Relaxed crystal structures

Li9Mn7O16 (P-1), relaxed in r2SCAN+U:
{"group": "P-1", "cell": {"a": 5.297, "b": 6.4, "c": 8.51, "alpha": 96.98, "beta": 93.13, "gamma": 94.24}, "sites": [["Li", "1a", 0, 0, 0], ["Li", "2i", 0.2409, 0.704, 0.8214], ["Li", "2i", 0.2497, 0.9411, 0.5657], ["Li", "2i", 0.2682, 0.1946, 0.3132], ["Li", "2i", 0.2735, 0.4453, 0.0691], ["Mn", "1g", 0, 0.5, 0.5], ["Mn", "2i", -0.0002, 0.2491, 0.7542], ["Mn", "2i", 0.4981, 0.3738, 0.6254], ["Mn", "2i", 0.4992, 0.1239, 0.8759], ["O", "2i", 0.1079, 0.4751, 0.2853], ["O", "2i", 0.1082, 0.2299, 0.5372], ["O", "2i", 0.1675, 0.7398, 0.0528], ["O", "2i", 0.1649, 1.0029, 0.7931], ["O", "2i", 0.3918, 0.8984, 0.336], ["O", "2i", 0.3909, 0.3942, 0.8401], ["O", "2i", 0.3943, 0.6462, 0.5875], ["O", "2i", 0.3976, 0.1452, 0.0876]]}
